Zr2Pt3Si4 (Cmce)

The starting structure is a guess, made by putting other elements into another crystal's structure, and relaxing or resizing it with learned potentials.

How was it computed?
Our DFT code relaxed the cell in r2SCAN, with our DFT code's soft PAW datasets, plane waves to 500 eV, Gaussian smearing of 0.1 eV. That geometry also served for the hybrid HSE06 (our DFT code). A copy was also relaxed with PBEsol (our DFT code) and the machine-learned potential SevenNet-l3i5.

Computing times, on virtual CPUs of a shared AMD EPYC server
Method | k-points | One run
r2SCAN (our DFT code) | 6×6×4 | 2.4 min on 1 CPU
r2SCAN (VASP) | 6×6×4 | not given
PBEsol (our DFT code) | 6×6×4 | 91 s on 1 CPU
mBEEF (VASP) | 6×6×4 | not given
r2SCAN+SOC (our DFT code) | 6×6×4 | 1.9 min on 4 CPUs
HSE06 (our DFT code) | 6×6×4 | 2.3 min on 8 CPUs
SevenNet-l3i5 | n/a | under 1 s on 1 CPU
One run is the wall time to compute the 18-atom cell from scratch, at fixed geometry with those k-points, plus any analysis of its bands, orbitals and charges, which differs between methods.

HSE06 tends to make a metal's bands too wide and its moments too large, so a GGA is often nearer to measurement. The density of states is a broadened average over interpolated bands, and can be 20% or more from the value at the Fermi level itself.

Where are the atoms?
Orthorhombic, Cmce (No. 64), with a = 5.464 Å, b = 14.327 Å, c = 7.184 Å
Si 8e (1/4, 0.0611, 1/4), 8f (0, 0.3217, 0.472)
Zr 8f (0, 0.4019, 0.094)
Pt 4a (0, 0, 0), 8e (1/4, 0.2288, 1/4)

What does the calculation predict?
Property | Method and value
Formation energy (eV/atom) | r2SCAN gives −0.903, PBEsol gives −0.952, SevenNet-l3i5 gives −0.907
Volume per atom (Å³) | r2SCAN gives 15.62, PBEsol gives 15.41, SevenNet-l3i5 gives 15.95
Bulk modulus (GPa) | PBEsol gives 199, SevenNet-l3i5 gives 167
Density of states within 0.4 eV of E_F (states/eV per atom) | r2SCAN gives 0.32, HSE06 gives 0.26, PBEsol gives 0.35
Shear modulus (GPa) | PBEsol gives 82, SevenNet-l3i5 gives 42
Debye temperature from elasticity (K) | PBEsol gives 374, SevenNet-l3i5 gives 271

It has no band gap in r2SCAN, and the states at the Fermi level are mainly Zr d and Pt d. It has none in HSE06 either.

What is known of its stability?
At 0 K, SevenNet-l3i5 finds no imaginary vibration at the zone centre.